Relaxed structures from a DFT study of Cr on Cu's site at the intrinsic stacking fault on (111) in Cu (Fm-3m)

They can include metastable forms and reference structures, such as a clean host or a free molecule. Learned potentials proposed many of the starting structures, and made any amorphous part.

A guest at one site (CrCu131, net moment 3.9 μB), relaxed in r2SCAN:
132
Lattice="7.5852 -4.3793 0 0 8.7586 0 0 0 22.7193" pbc="T T T"
Cu 5.057 -2.92 2.059
Cu 7.553 -2.92 2.059
Cu 3.808 -0.757 2.059
Cu 6.321 -0.73 2.059
Cr 2.528 1.46 2.059
Cu 5.089 1.46 2.059
Cu 6.321 3.649 2.059
Cu 1.248 3.677 2.059
Cu 3.808 3.677 2.059
Cu 0 5.839 2.059
Cu 2.528 5.839 2.059
Cu 1.248 8.001 2.059
Cu 5.066 -1.464 4.131
Cu 2.528 -1.449 4.124
Cu 6.329 0.723 4.131
Cu 0.01 2.914 4.124
Cu 5.047 2.914 4.124
Cu 7.576 2.916 4.131
Cu 1.266 5.119 4.131
Cu 3.791 5.119 4.131
Cu 6.313 5.103 4.131
Cu 1.246 0.719 4.159
Cu 3.811 0.719 4.159
Cu 2.528 2.941 4.159
Cu 3.793 -2.185 6.192
Cu 6.325 -2.193 6.192
Cu 2.528 0 6.204
Cu 5.067 -0.006 6.206
Cu 1.264 2.19 6.204
Cu 3.793 2.19 6.204
Cu 6.317 2.187 6.192
Cu 0.005 4.377 6.192
Cu 2.528 4.391 6.206
Cu 5.052 4.377 6.192
Cu 7.575 4.374 6.206
Cu 1.264 6.574 6.192
Cu 5.057 -2.92 8.254
Cu 1.263 -0.73 8.259
Cu 3.794 -0.73 8.259
Cu 6.325 -0.732 8.26
Cu -0.001 1.459 8.259
Cu 2.528 1.46 8.263
Cu 5.057 1.459 8.259
Cu 6.317 3.647 8.26
Cu 1.265 3.65 8.259
Cu 3.792 3.65 8.259
Cu 0 5.839 8.254
Cu 2.528 5.844 8.26
Cu 6.32 -3.649 10.322
Cu 2.528 -1.458 10.324
Cu 5.057 -1.46 10.322
Cu 1.264 0.729 10.323
Cu 3.793 0.729 10.323
Cu 6.321 0.73 10.322
Cu 0.001 2.919 10.324
Cu 2.528 2.92 10.323
Cu 5.055 2.919 10.324
Cu 1.264 5.11 10.322
Cu 3.793 5.11 10.322
Cu 0 7.298 10.322
Cu 5.057 -2.92 12.393
Cu 1.264 -0.73 12.394
Cu 3.793 -0.73 12.394
Cu 6.321 -0.73 12.392
Cu 0 1.459 12.394
Cu 2.528 1.46 12.392
Cu 5.057 1.459 12.394
Cu 1.264 3.65 12.394
Cu 3.792 3.65 12.394
Cu 6.321 3.649 12.392
Cu 0 5.839 12.393
Cu 2.528 5.839 12.392
Cu 6.321 -3.65 14.458
Cu 2.528 -1.46 14.457
Cu 5.057 -1.46 14.458
Cu 1.265 0.73 14.457
Cu 3.792 0.73 14.457
Cu 6.321 0.73 14.458
Cu 0 2.92 14.457
Cu 2.528 2.919 14.457
Cu 5.057 2.92 14.457
Cu 1.264 5.11 14.458
Cu 3.793 5.11 14.458
Cu 0 7.299 14.458
Cu 3.793 -2.19 16.519
Cu 6.321 -2.19 16.519
Cu 0.001 0.001 16.516
Cu 2.528 -0.001 16.517
Cu 5.056 0.001 16.516
Cu 1.264 2.19 16.517
Cu 3.793 2.19 16.517
Cu 6.321 2.19 16.519
Cu 0 4.38 16.519
Cu 2.528 4.378 16.516
Cu 5.057 4.38 16.519
Cu 1.264 6.569 16.519
Cu 5.057 -2.92 18.583
Cu 1.265 -0.731 18.578
Cu 3.792 -0.731 18.578
Cu 6.317 -0.727 18.577
Cu -0.001 1.461 18.578
Cu 2.528 1.46 18.574
Cu 5.057 1.461 18.578
Cu 1.263 3.65 18.578
Cu 3.794 3.65 18.578
Cu 6.325 3.652 18.577
Cu 0 5.839 18.583
Cu 2.528 5.834 18.577
Cu 6.325 -3.646 20.645
Cu 5.052 -1.458 20.645
Cu 7.575 -1.454 20.631
Cu 1.264 0.73 20.633
Cu 3.793 0.73 20.633
Cu 6.317 0.733 20.645
Cu 2.528 2.92 20.633
Cu 5.067 2.925 20.631
Cu 1.264 5.104 20.645
Cu 3.793 5.104 20.645
Cu 0.005 7.301 20.645
Cu 2.528 7.288 20.631
Cu 6.313 -2.183 22.707
Cu 0.01 0.006 22.714
Cu 2.528 -0.021 22.678
Cu 5.047 0.006 22.714
Cu 7.576 0.004 22.707
Cu 1.246 2.2 22.678
Cu 3.811 2.2 22.678
Cu 6.329 2.196 22.707
Cu 2.528 4.368 22.714
Cu 5.066 4.383 22.707
Cu 1.266 6.559 22.707
Cu 3.791 6.559 22.707

A guest at one site (CrCu131, net moment 4 μB), relaxed in r2SCAN:
132
Lattice="7.5852 -4.3793 0 0 8.7586 0 0 0 22.7193" pbc="T T T"
Cu 5.056 -2.92 2.056
Cu 7.584 -2.919 2.053
Cu 3.791 -0.729 2.053
Cu 6.321 -0.729 2.056
Cu 2.529 1.46 2.053
Cu 5.058 1.46 2.056
Cu 1.264 3.648 2.053
Cu 3.793 3.65 2.056
Cu 6.322 3.65 2.053
Cu 0 5.838 2.056
Cu 2.529 5.838 2.056
Cu 1.264 8.028 2.053
Cu 6.32 -3.649 4.115
Cu 5.052 -1.457 4.114
Cu 7.584 -1.46 4.115
Cu 1.264 0.73 4.11
Cu 3.793 0.731 4.115
Cu 6.321 0.73 4.121
Cu 2.53 2.92 4.115
Cu 5.061 2.922 4.114
Cu 1.264 5.104 4.114
Cu 3.793 5.109 4.121
Cu 0 7.298 4.115
Cu 2.528 7.298 4.115
Cu 3.788 -2.187 6.183
Cu 6.311 -2.184 6.168
Cu 0 0 6.169
Cu 2.529 0 6.169
Cu 5.052 0.003 6.183
Cu 1.264 2.19 6.169
Cu 3.802 2.195 6.168
Cu 6.326 2.192 6.183
Cu 0 4.374 6.183
Cu 2.529 4.374 6.183
Cu 5.061 4.382 6.183
Cu 1.264 6.558 6.168
Cu 5.047 -2.911 8.243
Cu 7.567 -2.909 8.213
Cu 6.309 -0.726 8.243
Cu 2.546 1.47 8.213
Cu 5.066 1.469 8.243
Cu 3.805 3.653 8.243
Cu 0.003 5.827 8.243
Cu 2.526 5.827 8.243
Cu 1.264 8.008 8.213
Cu 3.779 -0.722 8.253
Cu 1.264 3.634 8.253
Cu 6.335 3.657 8.253
Cu 5.047 -1.454 10.319
Cu 7.559 -1.436 10.318
Cr 1.264 0.73 10.318
Cu 3.826 0.741 10.318
Cu 6.321 0.73 10.318
Cu 2.555 2.943 10.318
Cu 5.066 2.925 10.319
Cu 7.578 2.885 10.318
Cu 1.264 5.098 10.319
Cu 3.793 5.109 10.318
Cu 6.287 5.12 10.318
Cu 2.536 7.264 10.318
Cu 5.048 -2.913 12.4
Cu 7.567 -2.909 12.426
Cu 3.78 -0.723 12.391
Cu 6.311 -0.725 12.4
Cu 2.547 1.47 12.426
Cu 5.066 1.466 12.4
Cu 1.264 3.635 12.391
Cu 3.803 3.654 12.4
Cu 6.333 3.656 12.391
Cu 0.001 5.828 12.4
Cu 2.527 5.828 12.4
Cu 1.264 8.007 12.426
Cu 5.055 -1.459 14.464
Cu 7.584 -1.454 14.474
Cu 1.264 0.73 14.471
Cu 3.798 0.728 14.474
Cu 6.321 0.73 14.468
Cu 2.53 2.925 14.474
Cu 5.058 2.92 14.464
Cu 7.581 2.915 14.474
Cu 1.264 5.108 14.464
Cu 3.793 5.109 14.468
Cu 6.315 5.108 14.474
Cu 2.533 7.295 14.474
Cu 3.795 -2.191 16.531
Cu 6.321 -2.19 16.53
Cu 0 0 16.53
Cu 2.529 0 16.53
Cu 5.059 -0.002 16.531
Cu 1.264 2.19 16.53
Cu 3.793 2.19 16.53
Cu 6.318 2.189 16.531
Cu 0.001 4.382 16.531
Cu 2.528 4.382 16.531
Cu 5.055 4.377 16.531
Cu 1.264 6.569 16.53
Cu 5.057 -2.921 18.591
Cu 1.264 -0.73 18.591
Cu 3.793 -0.73 18.59
Cu 6.322 -0.73 18.591
Cu 0 1.46 18.591
Cu 2.529 1.46 18.591
Cu 5.056 1.459 18.591
Cu 1.264 3.649 18.59
Cu 3.791 3.649 18.591
Cu 6.321 3.649 18.59
Cu -0.001 5.84 18.591
Cu 2.529 5.84 18.591
Cu 6.321 -3.65 20.652
Cu 2.529 -1.459 20.652
Cu 5.057 -1.46 20.651
Cu 1.264 0.73 20.65
Cu 3.792 0.73 20.652
Cu 6.321 0.73 20.652
Cu 0 2.92 20.652
Cu 2.528 2.92 20.652
Cu 5.057 2.92 20.651
Cu 1.264 5.109 20.651
Cu 3.793 5.109 20.652
Cu 0 7.299 20.652
Cu 3.793 -2.19 22.713
Cu 6.321 -2.19 22.713
Cu 0 0 22.712
Cu 2.528 0 22.712
Cu 5.057 0 22.713
Cu 1.264 2.189 22.712
Cu 3.793 2.19 22.713
Cu 6.321 2.189 22.713
Cu 0 4.379 22.713
Cu 2.529 4.379 22.713
Cu 5.057 4.379 22.713
Cu 1.264 6.569 22.713

A guest at one site (CrCu131, net moment 3.9 μB), relaxed in r2SCAN:
132
Lattice="7.5852 -4.3793 0 0 8.7586 0 0 0 22.7193" pbc="T T T"
Cu 6.317 -0.727 2.05
Cu 2.528 1.46 2.047
Cu 6.325 3.652 2.05
Cu 2.528 5.834 2.05
Cu 5.057 -2.92 2.056
Cu 1.265 -0.731 2.051
Cu 3.792 -0.731 2.051
Cu -0.001 1.461 2.051
Cu 5.057 1.461 2.051
Cu 1.263 3.65 2.051
Cu 3.794 3.65 2.051
Cu 0 5.839 2.056
Cu 6.325 -3.646 4.119
Cu 5.052 -1.458 4.119
Cu 7.575 -1.454 4.104
Cu 1.264 0.73 4.106
Cu 3.793 0.73 4.106
Cu 6.317 0.733 4.119
Cu 2.528 2.92 4.106
Cu 5.066 2.925 4.104
Cu 1.264 5.104 4.119
Cu 3.793 5.104 4.119
Cu 0.004 7.301 4.119
Cu 2.528 7.288 4.104
Cu 6.313 -2.183 6.18
Cu 0.01 0.006 6.187
Cu 2.528 -0.021 6.151
Cu 5.047 0.006 6.187
Cu 7.576 0.004 6.18
Cu 1.246 2.2 6.151
Cu 3.811 2.2 6.151
Cu 6.329 2.196 6.18
Cu 2.528 4.368 6.187
Cu 5.066 4.383 6.18
Cu 1.266 6.559 6.18
Cu 3.791 6.559 6.18
Cu 5.057 -2.92 8.25
Cu 7.553 -2.919 8.251
Cu 3.808 -0.758 8.251
Cu 6.32 -0.729 8.251
Cr 2.528 1.46 8.252
Cu 5.089 1.461 8.251
Cu 6.322 3.65 8.251
Cu 1.248 3.677 8.251
Cu 3.809 3.677 8.251
Cu 0 5.839 8.25
Cu 2.528 5.838 8.251
Cu 1.249 8.001 8.251
Cu 5.065 -1.464 10.325
Cu 2.528 -1.45 10.321
Cu 6.329 0.725 10.325
Cu 0.009 2.915 10.321
Cu 5.048 2.915 10.321
Cu 7.577 2.915 10.325
Cu 1.264 5.118 10.325
Cu 3.792 5.118 10.325
Cu 6.313 5.105 10.325
Cu 1.245 0.719 10.352
Cu 3.812 0.719 10.352
Cu 2.528 2.942 10.352
Cu 5.057 -2.92 12.4
Cu 7.579 -2.917 12.407
Cu 3.793 -0.736 12.407
Cu 6.32 -0.729 12.396
Cu 2.528 1.46 12.402
Cu 5.062 1.462 12.407
Cu 6.322 3.65 12.396
Cu 1.259 3.653 12.407
Cu 3.798 3.653 12.407
Cu 0 5.839 12.4
Cu 2.528 5.838 12.396
Cu 1.264 8.022 12.407
Cu 5.059 -1.461 14.467
Cu 7.584 -1.459 14.468
Cu 1.264 0.73 14.466
Cu 3.793 0.73 14.466
Cu 6.323 0.729 14.467
Cu 2.528 2.919 14.466
Cu 5.058 2.92 14.468
Cu 7.583 2.918 14.467
Cu 1.264 5.112 14.467
Cu 3.793 5.112 14.467
Cu 6.319 5.108 14.467
Cu 2.528 7.297 14.468
Cu 3.793 -2.189 16.528
Cu 6.321 -2.191 16.528
Cu 0 0 16.525
Cu 2.528 0 16.527
Cu 5.057 0 16.525
Cu 1.264 2.19 16.527
Cu 3.793 2.19 16.527
Cu 6.321 2.189 16.528
Cu 0.001 4.379 16.528
Cu 2.528 4.38 16.525
Cu 5.056 4.379 16.528
Cu 1.264 6.57 16.528
Cu 5.057 -2.92 18.588
Cu 1.264 -0.729 18.588
Cu 3.793 -0.729 18.588
Cu 6.321 -0.73 18.587
Cu 0 1.459 18.588
Cu 2.528 1.46 18.586
Cu 5.057 1.459 18.588
Cu 1.265 3.649 18.588
Cu 3.792 3.649 18.588
Cu 6.321 3.649 18.587
Cu 0 5.839 18.588
Cu 2.528 5.839 18.587
Cu 6.321 -3.649 20.649
Cu 2.528 -1.46 20.648
Cu 5.057 -1.46 20.649
Cu 1.265 0.73 20.648
Cu 3.792 0.73 20.648
Cu 6.321 0.73 20.649
Cu 0 2.92 20.648
Cu 2.528 2.919 20.648
Cu 5.057 2.92 20.648
Cu 1.264 5.109 20.649
Cu 3.793 5.109 20.649
Cu 0 7.299 20.649
Cu 3.793 -2.19 22.711
Cu 6.32 -2.19 22.711
Cu 0.001 0.001 22.708
Cu 2.528 -0.001 22.709
Cu 5.055 0.001 22.708
Cu 1.264 2.19 22.709
Cu 3.793 2.19 22.709
Cu 6.322 2.19 22.711
Cu 0 4.38 22.711
Cu 2.528 4.378 22.708
Cu 5.057 4.38 22.711
Cu 1.264 6.568 22.711

A guest at one site (CrCu131, net moment 3.9 μB), relaxed in r2SCAN:
132
Lattice="7.5852 -4.3793 0 0 8.7586 0 0 0 22.7193" pbc="T T T"
Cu 5.047 -2.914 2.04
Cu 1.264 -0.73 2.042
Cu 0 1.46 2.042
Cu 2.538 1.465 2.04
Cu 6.321 3.649 2.042
Cu 0 5.828 2.04
Cu 3.789 -0.727 2.054
Cu 6.32 -0.735 2.054
Cu 5.061 1.462 2.054
Cu 1.265 3.645 2.054
Cu 3.796 3.652 2.054
Cu 2.524 5.841 2.054
Cu 6.303 -3.639 4.087
Cu 2.519 -1.454 4.123
Cu 5.047 -1.456 4.116
Cu 1.283 0.741 4.087
Cu 3.801 0.736 4.116
Cu 6.322 0.72 4.116
Cu 0 2.908 4.123
Cu 2.538 2.923 4.116
Cu 5.066 2.925 4.123
Cu 1.263 5.099 4.116
Cu 3.785 5.116 4.116
Cu 0 7.277 4.087
Cu 3.792 -2.19 6.187
Cu 6.305 -2.162 6.187
Cr 0 0 6.187
Cu 2.56 0 6.187
Cu 5.057 0 6.187
Cu 1.28 2.217 6.187
Cu 3.793 2.19 6.187
Cu 6.305 2.162 6.187
Cu 0 4.379 6.187
Cu 2.528 4.379 6.187
Cu 5.025 4.379 6.187
Cu 1.28 6.541 6.187
Cu 5.066 -2.925 8.252
Cu 1.283 -0.74 8.286
Cu 3.801 -0.736 8.258
Cu 6.322 -0.72 8.258
Cu 0 1.481 8.286
Cu 2.519 1.454 8.252
Cu 5.047 1.456 8.258
Cu 3.785 3.643 8.258
Cu 6.303 3.639 8.286
Cu 1.263 3.659 8.258
Cu 0 5.85 8.252
Cu 2.538 5.835 8.258
Cu 6.321 -3.649 10.334
Cu 2.538 -1.465 10.337
Cu 5.061 -1.461 10.324
Cu 1.264 0.73 10.334
Cu 3.789 0.727 10.324
Cu 6.32 0.734 10.324
Cu 0 2.93 10.337
Cu 2.524 2.918 10.324
Cu 5.048 2.914 10.337
Cu 1.265 5.114 10.324
Cu 3.796 5.106 10.324
Cu 0 7.299 10.334
Cu 5.055 -2.919 12.399
Cu 1.265 -0.73 12.401
Cu 3.795 -0.73 12.399
Cu 6.319 -0.728 12.399
Cu 0 1.461 12.401
Cu 2.53 1.461 12.399
Cu 5.056 1.457 12.399
Cu 3.79 3.65 12.399
Cu 6.32 3.649 12.401
Cu 1.266 3.651 12.399
Cu 0 5.837 12.399
Cu 2.529 5.837 12.399
Cu 6.32 -3.649 14.464
Cu 2.529 -1.46 14.463
Cu 5.058 -1.46 14.465
Cu 1.265 0.73 14.464
Cu 3.792 0.729 14.465
Cu 6.32 0.731 14.465
Cu 0 2.92 14.463
Cu 2.527 2.92 14.465
Cu 5.056 2.919 14.463
Cu 1.265 5.11 14.465
Cu 3.793 5.108 14.465
Cu 0 7.298 14.464
Cu 3.793 -2.19 16.523
Cu 6.322 -2.189 16.524
Cu 0 0 16.523
Cu 2.528 -0.001 16.524
Cu 5.057 0 16.524
Cu 1.264 2.19 16.524
Cu 3.792 2.19 16.523
Cu 6.321 2.19 16.524
Cu 0 4.38 16.523
Cu 2.528 4.379 16.524
Cu 5.057 4.379 16.524
Cu 1.265 6.569 16.524
Cu 5.057 -2.919 18.584
Cu 1.264 -0.729 18.584
Cu 3.793 -0.73 18.585
Cu 6.321 -0.73 18.585
Cu 0 1.459 18.584
Cu 2.529 1.46 18.584
Cu 5.057 1.46 18.585
Cu 1.264 3.65 18.585
Cu 3.792 3.649 18.585
Cu 6.322 3.65 18.584
Cu 0 5.839 18.584
Cu 2.529 5.839 18.585
Cu 6.32 -3.649 20.645
Cu 2.527 -1.459 20.644
Cu 5.056 -1.459 20.647
Cu 1.265 0.73 20.645
Cu 3.793 0.73 20.647
Cu 6.321 0.729 20.647
Cu 0 2.918 20.644
Cu 2.529 2.92 20.647
Cu 5.058 2.92 20.644
Cu 1.264 5.109 20.647
Cu 3.792 5.109 20.647
Cu 0 7.298 20.645
Cu 3.788 -2.187 22.705
Cu 6.32 -2.19 22.706
Cu 0 0 22.702
Cu 2.529 0.001 22.706
Cu 5.057 0 22.711
Cu 1.265 2.19 22.706
Cu 3.797 2.192 22.705
Cu 6.321 2.189 22.706
Cu 0 4.374 22.705
Cu 2.528 4.379 22.711
Cu 5.056 4.38 22.706
Cu 1.264 6.568 22.706

A guest at one site (CrCu131, net moment 3.9 μB), relaxed in r2SCAN:
132
Lattice="7.5852 -4.3793 0 0 8.7586 0 0 0 22.7193" pbc="T T T"
Cu 5.066 -2.925 2.06
Cu 1.283 -0.74 2.095
Cu 3.801 -0.736 2.067
Cu 6.323 -0.72 2.067
Cu 0 1.481 2.095
Cu 2.519 1.454 2.06
Cu 5.047 1.456 2.067
Cu 3.785 3.643 2.067
Cu 6.303 3.639 2.095
Cu 1.263 3.66 2.067
Cu 2.538 5.835 2.067
Cu 0 5.85 2.06
Cu 6.321 -3.649 4.14
Cu 2.538 -1.465 4.142
Cu 5.061 -1.462 4.128
Cu 1.264 0.73 4.14
Cu 3.789 0.727 4.128
Cu 6.32 0.735 4.128
Cu 0 2.931 4.142
Cu 2.524 2.918 4.128
Cu 5.047 2.914 4.142
Cu 1.265 5.114 4.128
Cu 3.796 5.106 4.128
Cu 0 7.299 4.14
Cu 3.797 -2.192 6.197
Cu 6.321 -2.189 6.196
Cu 0 0 6.199
Cu 2.529 -0.001 6.196
Cu 5.057 0 6.19
Cu 1.264 2.191 6.196
Cu 3.788 2.187 6.197
Cu 6.32 2.19 6.196
Cu 0 4.384 6.197
Cu 2.528 4.379 6.19
Cu 5.056 4.378 6.196
Cu 1.265 6.569 6.196
Cu 5.058 -2.92 8.257
Cu 1.265 -0.73 8.256
Cu 3.793 -0.73 8.254
Cu 6.321 -0.729 8.254
Cu 0 1.46 8.256
Cu 2.527 1.459 8.257
Cu 5.057 1.459 8.254
Cu 1.264 3.65 8.254
Cu 3.792 3.649 8.254
Cu 6.32 3.649 8.256
Cu 0 5.84 8.257
Cu 2.529 5.839 8.254
Cu 6.321 -3.65 10.32
Cu 2.529 -1.46 10.32
Cu 5.057 -1.46 10.319
Cu 1.264 0.73 10.32
Cu 3.793 0.73 10.319
Cu 6.321 0.73 10.319
Cu 0 2.92 10.32
Cu 2.528 2.92 10.319
Cu 5.056 2.919 10.32
Cu 1.264 5.109 10.319
Cu 3.792 5.109 10.319
Cu 0 7.299 10.32
Cu 5.056 -2.919 12.39
Cu 1.264 -0.73 12.39
Cu 3.793 -0.73 12.39
Cu 6.321 -0.73 12.39
Cu 0 1.459 12.39
Cu 2.529 1.46 12.39
Cu 5.057 1.46 12.39
Cu 1.264 3.65 12.39
Cu 3.792 3.65 12.39
Cu 6.321 3.65 12.39
Cu 0 5.839 12.39
Cu 2.528 5.839 12.39
Cu 6.32 -3.649 14.454
Cu 2.527 -1.459 14.453
Cu 5.057 -1.459 14.455
Cu 1.265 0.73 14.454
Cu 3.793 0.73 14.455
Cu 6.321 0.729 14.455
Cu 0 2.918 14.453
Cu 2.529 2.92 14.455
Cu 5.058 2.92 14.453
Cu 1.264 5.109 14.455
Cu 3.792 5.109 14.455
Cu 0 7.298 14.454
Cu 3.788 -2.187 16.513
Cu 6.32 -2.19 16.514
Cu 0 0 16.51
Cu 2.529 0.001 16.514
Cu 5.057 0 16.519
Cu 1.265 2.19 16.514
Cu 3.797 2.192 16.513
Cu 6.321 2.189 16.514
Cu 0 4.374 16.513
Cu 2.528 4.379 16.519
Cu 5.056 4.38 16.514
Cu 1.264 6.568 16.514
Cu 5.047 -2.914 18.567
Cu 1.264 -0.73 18.569
Cu 3.789 -0.727 18.581
Cu 6.32 -0.735 18.581
Cu 0 1.46 18.569
Cu 2.538 1.465 18.567
Cu 5.061 1.462 18.581
Cu 1.265 3.645 18.581
Cu 6.321 3.649 18.569
Cu 3.796 3.652 18.581
Cu 0 5.828 18.567
Cu 2.524 5.841 18.581
Cu 6.303 -3.639 20.614
Cu 2.519 -1.454 20.649
Cu 5.047 -1.456 20.643
Cu 1.283 0.74 20.614
Cu 3.801 0.736 20.643
Cu 6.323 0.72 20.643
Cu 0 2.909 20.649
Cu 2.538 2.923 20.643
Cu 5.066 2.925 20.649
Cu 1.263 5.099 20.643
Cu 3.785 5.116 20.643
Cu 0 7.278 20.614
Cu 3.793 -2.19 22.714
Cu 6.305 -2.162 22.714
Cr 0 0 22.714
Cu 2.56 0 22.714
Cu 5.057 0 22.714
Cu 1.28 2.217 22.714
Cu 3.793 2.19 22.714
Cu 6.305 2.162 22.714
Cu 0 4.379 22.714
Cu 2.528 4.379 22.714
Cu 5.025 4.379 22.714
Cu 1.28 6.541 22.714
